Relaxed structures: P63/m Nb3Se4(10-10) on F-43m AlAs(110)

2 cells of Nb3Se4(10-10) on 3 of AlAs(110), with [0001] along [1-1-2]; the film is strained by +0.0% and −2.5% in the plane and +1.0% along its normal. The learned potential PET-MAD placed the film on the substrate, for up to three pairs of terminations. DFT then relaxed up to 6 Å on each side of the interface, with the rest of the substrate held and the rest of the film rigid, and the same atoms of each slab alone.

The interface (27 Al, 27 As, 24 Nb and 32 Se atoms), relaxed in r2SCAN+rVV10:
110
Lattice="4.0073 5.6672 0 -8.0146 5.6672 0 0 0 48" pbc="T T F"
As -2.008 4.08 6.832
As 2 4.08 6.832
As -2.008 9.747 6.832
Al -4.011 5.238 7.511
Al -0.003 5.238 7.511
Al -4.011 10.905 7.511
Al -2.003 2.849 8.954
Al 2.004 2.848 8.954
Al -2.003 8.516 8.954
As -0.001 1.425 9.067
As -4.008 7.093 9.067
As -0.001 7.093 9.067
As -2.003 4.222 11.031
As 2.005 4.222 11.031
As -2.003 9.889 11.031
Al -4.006 5.652 11.07
Al 0.001 5.652 11.07
Al -4.006 11.32 11.07
As 0 1.417 13.053
Al -2.004 2.834 13.053
Al 2.004 2.834 13.053
As -4.007 7.084 13.053
As 0 7.084 13.053
Al -2.004 8.501 13.053
Al 0 0 15.057
As -6.011 4.25 15.057
As -2.004 4.25 15.057
As 2.004 4.25 15.057
Al -4.007 5.667 15.057
Al 0 5.667 15.057
As 0 1.417 17.061
Al -2.004 2.834 17.061
Al 2.004 2.834 17.061
As -4.007 7.084 17.061
As 0 7.084 17.061
Al -2.004 8.501 17.061
As 1.992 4.251 19.045
Al -4.018 5.657 19.04
Al -0.011 5.653 19.049
As -2.01 4.228 19.077
Al 4.003 5.666 19.065
As -2.013 9.895 19.096
Al -2.031 2.747 21.046
As -4.049 7.173 21
As 0.028 1.398 21.106
Al 1.956 2.937 21.116
As -0.017 7 21.074
Al -1.958 8.476 21.132
Al -4.186 5.318 22.497
Al -4.064 10.91 22.737
As -2.271 4.019 23.128
As 1.942 4.115 23.222
Al 0.138 5.858 23.302
As -2.011 9.709 23.3
Nb 0.063 8.364 25.092
Nb -1.867 5.469 25.245
Se 2.129 6.923 25.547
Se 0.137 4.017 25.795
Se -4.022 4.849 26.53
Se -1.976 7.681 26.531
Nb -1.952 3.332 27.086
Nb 0.157 6.241 27.065
Se -0.03 2.022 28.571
Se 2.001 4.878 28.576
Se -1.429 5.157 28.998
Se 0.56 7.99 29.021
Se -4.569 7.376 29.071
Se -2.565 10.211 29.073
Nb -4.05 4.883 29.423
Nb -2.049 7.721 29.428
Nb 1.484 3.09 30.377
Nb 3.496 5.929 30.396
Nb -1.361 2.975 30.592
Nb 0.643 5.809 30.592
Nb -3.832 6.862 31.526
Nb -1.829 9.696 31.526
Se -3.321 4.377 31.885
Se -1.317 7.21 31.885
Se -6.467 6.603 31.96
Se -4.463 9.437 31.96
Se 0.14 4.037 32.413
Se 2.143 6.87 32.413
Nb -5.995 8.384 33.951
Nb -3.992 11.217 33.951
Se -3.893 6.926 34.355
Se -1.889 9.76 34.355
Se -0.01 2.021 35.4
Se 1.993 4.855 35.4
Nb -5.919 6.233 35.807
Nb -3.916 9.066 35.807
Se -4.101 4.944 37.443
Se -2.098 7.778 37.443
Se -0.679 4.643 37.715
Se 1.324 7.477 37.715
Se -5.512 8.063 37.782
Se -3.508 10.896 37.782
Nb -0.141 2.138 38.128
Nb 1.863 4.971 38.128
Nb -2.607 6.01 39.262
Nb -0.603 8.843 39.262
Nb -5.484 5.92 39.406
Nb -3.481 8.754 39.406
Nb -0.004 4.176 40.109
Nb 2 7.01 40.109
Se 0.479 1.707 40.672
Se 2.483 4.54 40.672
Se -2.509 3.818 40.901
Se -0.505 6.651 40.901
Se -3.99 6.989 41.204
Se -1.987 9.822 41.204

The strained slab of P63/m Nb3Se4(10-10) alone (24 Nb and 32 Se atoms), relaxed in r2SCAN+rVV10:
56
Lattice="4.0073 5.6672 0 -8.0146 5.6672 0 0 0 30.24" pbc="T T F"
Nb -1.924 5.46 7.133
Nb 0.08 8.294 7.133
Se 0.103 4.027 7.29
Se 2.107 6.861 7.29
Se -4.047 4.837 8.425
Se -2.044 7.671 8.425
Nb -1.895 3.314 8.822
Nb 0.109 6.148 8.822
Se -0.042 2.005 10.408
Se 1.962 4.838 10.408
Se -1.448 5.123 10.843
Se 0.556 7.957 10.843
Se -4.582 7.342 10.933
Se -2.579 10.176 10.933
Nb -4.076 4.859 11.306
Nb -2.072 7.693 11.306
Nb 1.463 3.066 12.23
Nb 3.467 5.899 12.23
Nb -1.374 2.939 12.452
Nb 0.629 5.773 12.452
Nb -3.846 6.826 13.386
Nb -1.842 9.66 13.386
Se -3.334 4.34 13.745
Se -1.331 7.174 13.745
Se -6.481 6.567 13.82
Se -4.477 9.4 13.82
Se 0.126 4 14.273
Se 2.13 6.834 14.273
Nb -6.009 8.348 15.811
Nb -4.005 11.181 15.811
Se -3.906 6.89 16.215
Se -1.902 9.724 16.215
Se -0.024 1.985 17.261
Se 1.98 4.819 17.261
Nb -5.933 6.197 17.667
Nb -3.929 9.03 17.667
Se -4.115 4.908 19.303
Se -2.111 7.742 19.303
Se -0.693 4.607 19.575
Se 1.311 7.441 19.575
Se -5.525 8.027 19.642
Se -3.521 10.86 19.642
Nb -0.154 2.102 19.988
Nb 1.849 4.935 19.988
Nb -2.62 5.973 21.122
Nb -0.617 8.807 21.122
Nb -5.498 5.884 21.266
Nb -3.494 8.717 21.266
Nb -0.018 4.14 21.969
Nb 1.986 6.974 21.969
Se 0.466 1.671 22.532
Se 2.469 4.504 22.532
Se -2.523 3.782 22.761
Se -0.519 6.615 22.761
Se -4.004 6.953 23.064
Se -2 9.786 23.064

The interface (27 Al, 27 As, 24 Nb and 32 Se atoms), relaxed in r2SCAN+rVV10:
110
Lattice="4.0073 5.6672 0 -8.0146 5.6672 0 0 0 48" pbc="T T F"
As -2.008 4.08 6.545
As 2 4.08 6.545
As -2.008 9.747 6.545
Al -4.011 5.238 7.224
Al -0.003 5.238 7.224
Al -4.011 10.905 7.224
Al -2.003 2.849 8.667
Al 2.004 2.848 8.667
Al -2.003 8.516 8.667
As -0.001 1.425 8.78
As -4.008 7.093 8.78
As -0.001 7.093 8.78
As -2.003 4.222 10.743
As 2.005 4.222 10.743
As -2.003 9.889 10.743
Al -4.006 5.652 10.783
Al 0.001 5.652 10.783
Al -4.006 11.32 10.783
As 0 1.417 12.766
Al -2.004 2.834 12.766
Al 2.004 2.834 12.766
As -4.007 7.084 12.766
As 0 7.084 12.766
Al -2.004 8.501 12.766
Al 0 0 14.769
As -6.011 4.25 14.769
As -2.004 4.25 14.769
As 2.004 4.25 14.769
Al -4.007 5.667 14.769
Al 0 5.667 14.769
As 0 1.417 16.773
Al -2.004 2.834 16.773
Al 2.004 2.834 16.773
As -4.007 7.084 16.773
As 0 7.084 16.773
Al -2.004 8.501 16.773
As -2.006 4.236 18.779
As 2.006 4.213 18.831
Al 0.008 5.649 18.756
Al -4.011 5.666 18.764
As -2.001 9.901 18.771
Al -4.005 11.321 18.761
As 0.009 7.094 20.75
As 0.001 1.419 20.774
Al -1.995 2.85 20.822
As -4.006 7.099 20.779
Al -1.996 8.511 20.805
Al 2 2.842 20.923
Al -3.983 5.263 22.355
Al -0.019 5.29 22.351
Al -4.002 10.929 22.361
As -1.986 4.05 22.939
As -1.992 9.738 22.904
As 1.985 4.132 23.063
Se -2.114 6.781 25.609
Se -4.109 3.955 25.7
Se -5.574 7.071 25.845
Se -3.559 9.964 25.89
Se -0.566 3.555 26.115
Se 1.46 6.4 26.091
Nb -0.049 1.09 26.645
Nb 1.941 3.907 26.576
Nb -2.516 4.993 27.433
Nb -0.568 7.779 27.418
Nb -5.556 4.931 27.546
Nb -3.503 7.792 27.511
Nb 0.099 3.109 28.634
Nb 2.084 5.925 28.633
Se -2.549 2.84 29.016
Se -0.533 5.672 29.027
Se -5.388 9.101 29.015
Se -7.409 6.274 29.068
Se -3.963 5.975 29.326
Se -1.957 8.788 29.346
Nb -2.132 4.679 30.987
Nb -0.128 7.513 30.987
Se -0.057 3.182 31.391
Se 1.947 6.016 31.391
Se -4.157 3.991 32.436
Se -2.153 6.824 32.436
Nb -2.082 2.491 32.843
Nb -0.079 5.324 32.843
Se -0.205 1.157 34.38
Se 1.799 3.99 34.38
Se -1.598 4.287 34.829
Se 0.406 7.12 34.829
Se -4.745 6.509 34.908
Se -2.741 9.342 34.908
Nb -4.237 4.02 35.267
Nb -2.233 6.854 35.267
Nb 1.294 2.225 36.199
Nb 3.298 5.058 36.199
Nb -1.525 2.098 36.421
Nb 0.479 4.931 36.421
Nb -4 5.973 37.347
Nb -1.997 8.806 37.347
Se -3.487 3.485 37.706
Se -1.484 6.319 37.706
Se -6.633 5.708 37.791
Se -4.63 8.542 37.791
Se -0.029 3.165 38.24
Se 1.975 5.999 38.24
Nb -6.179 7.51 39.788
Nb -4.175 10.343 39.788
Se -4.029 5.995 40.191
Se -2.025 8.829 40.191
Se -0.182 1.146 41.316
Se 1.821 3.98 41.316
Nb -6.176 5.387 41.476
Nb -4.172 8.221 41.476

The strained slab of P63/m Nb3Se4(10-10) alone (24 Nb and 32 Se atoms), relaxed in r2SCAN+rVV10:
56
Lattice="4.0073 5.6672 0 -8.0146 5.6672 0 0 0 30.24" pbc="T T F"
Se -4.098 3.918 7.211
Se -2.094 6.752 7.211
Se -5.558 7.076 7.438
Se -3.554 9.909 7.438
Se -0.522 3.516 7.695
Se 1.481 6.349 7.695
Nb -0.03 1.043 8.239
Nb 1.974 3.876 8.239
Nb -2.534 4.938 9.001
Nb -0.531 7.771 9.001
Nb -5.504 4.913 9.1
Nb -3.5 7.747 9.1
Nb 0.107 3.066 10.24
Nb 2.111 5.899 10.24
Se -2.533 2.81 10.602
Se -0.529 5.644 10.602
Se -7.375 6.232 10.661
Se -5.371 9.065 10.661
Se -3.944 5.936 10.915
Se -1.94 8.77 10.915
Nb -2.131 4.658 12.574
Nb -0.127 7.491 12.574
Se -0.056 3.161 12.978
Se 1.948 5.995 12.978
Se -4.156 3.969 14.023
Se -2.152 6.803 14.023
Nb -2.081 2.469 14.43
Nb -0.077 5.303 14.43
Se -0.204 1.135 15.968
Se 1.8 3.969 15.968
Se -1.597 4.265 16.416
Se 0.407 7.099 16.416
Se -4.744 6.487 16.495
Se -2.74 9.321 16.495
Nb -4.235 3.998 16.854
Nb -2.232 6.832 16.854
Nb 1.295 2.203 17.786
Nb 3.299 5.037 17.786
Nb -1.523 2.076 18.008
Nb 0.48 4.91 18.008
Nb -3.999 5.951 18.934
Nb -1.996 8.785 18.934
Se -3.486 3.464 19.293
Se -1.483 6.297 19.293
Se -6.632 5.687 19.378
Se -4.628 8.521 19.378
Se -0.028 3.144 19.827
Se 1.976 5.977 19.827
Nb -6.178 7.488 21.375
Nb -4.174 10.322 21.375
Se -4.028 5.974 21.778
Se -2.024 8.807 21.778
Se -0.181 1.125 22.903
Se 1.823 3.959 22.903
Nb -6.174 5.366 23.063
Nb -4.171 8.199 23.063
